Relaxed point defects in Ag10Si3S11 (P-1)

Each is one defect in a periodic cell, named by the atoms that it adds and removes. Nearby atoms may have rearranged, and its site needn't be the most stable one. Unless it was free, the lattice is the bulk crystal's, which may come from another functional.

Si in place of one Ag atom (Ag39S44Si13, charge +3), relaxed in r2SCAN:
96
Lattice="4.0021 -12.1983 -0.0793 12.8674 -0.1029 0.0104 2.3674 4.4686 12.5904" pbc="T T T"
Ag 13.16 -5.134 0.331
Ag 6.929 -4.764 0.407
S 14.423 -10.023 0.693
Si 12.269 -9.818 0.757
S 8.067 -9.687 0.805
Si 5.959 -9.702 1.059
S 11.892 -2.267 1.113
S 5.485 -2.078 1.106
S 11.794 -7.813 1.329
Ag 1.649 -1.512 1.343
Ag 4.652 0.206 1.327
Ag 10.979 -0.073 1.413
Ag 3.988 -3.987 1.612
Ag 8.305 -1.546 1.6
S 5.259 -7.738 1.865
S 14.947 -5.565 1.868
S 8.635 -5.535 1.948
S 11.527 -11.284 2.139
Ag 15.558 -8.099 2.063
Ag 10.833 -4.27 2.169
S 5.228 -11.267 2.26
Ag 9.437 -8.06 2.305
Ag 4.05 -1.788 3.477
Si 14.264 -4.709 3.709
Si 7.984 -4.75 3.793
S 14.56 -2.616 3.76
Ag 9.45 0.699 3.78
Si 5.785 -7.436 3.939
S 8.255 -2.68 3.918
Ag 3.217 0.979 3.865
Ag 11.908 -7.684 3.977
S 14.253 -8.739 4.118
S 5.891 -5.308 4.245
S 12.242 -5.1 4.239
Ag 10.66 -10.253 4.268
S 7.648 -8.466 4.265
Ag 16.973 -10.584 4.416
Ag 10.963 -2.955 4.768
S 11.465 -0.35 4.881
S 5.242 -0.159 4.952
S 15.576 -5.476 5.237
S 4.509 -8.266 5.495
Si 15.252 -7.593 5.508
S 9.132 -5.454 5.458
Si 8.729 -7.519 5.914
S 10.583 -8.5 6.048
Ag 7.157 -1.809 6.042
Ag 13.603 -1.799 5.956
S 2.175 0.644 6.462
S 8.543 0.595 6.504
Ag 12.143 -6.257 6.748
Ag 5.789 -5.875 6.838
Si 4.105 -0.213 6.79
Si 10.487 -0.216 6.794
S 3.794 -2.338 7.035
S 10.123 -2.344 7.213
S 14.391 -7.724 7.459
S 7.653 -7.552 7.728
Ag 14.632 -5.096 7.801
Ag 8.304 -4.986 8.137
Ag 8.665 2.433 8.239
S 13.414 -2.942 8.277
S 11.513 0.838 8.273
Ag 2.205 2.404 8.261
S 6.946 -2.874 8.413
S 5.055 0.79 8.364
Ag 13.756 -0.341 8.573
S 10.824 -5.269 8.716
S 17.136 -5.275 8.67
Si 4.838 -3.114 8.742
Ag 7.387 -0.244 8.673
Si 11.357 -3.208 8.764
Ag 9.578 -8.838 8.902
Ag 16.184 -8.693 8.861
Ag 9.926 0.303 10.136
Ag 3.406 0.372 10.174
S 7.797 3.549 10.332
Ag 14.866 -3.646 10.359
S 14.184 3.362 10.395
Ag 8.51 -3.356 10.508
S 4.15 -2.254 10.56
S 10.763 -2.291 10.593
Ag 17.092 -6.572 10.884
Ag 11.121 -6.171 11.11
S 13.961 -0.092 11.161
S 7.606 0.061 11.249
Ag 14.509 -8.027 11.262
Ag 8.308 -7.615 11.333
S 13.838 -5.7 11.407
S 7.483 -5.32 11.701
Si 7.053 2.087 11.695
S 4.9 2.233 11.692
Ag 5.425 -3.931 11.756
Si 13.413 1.892 11.77
S 11.273 1.956 11.901
Ag 12.588 -2.758 12.111
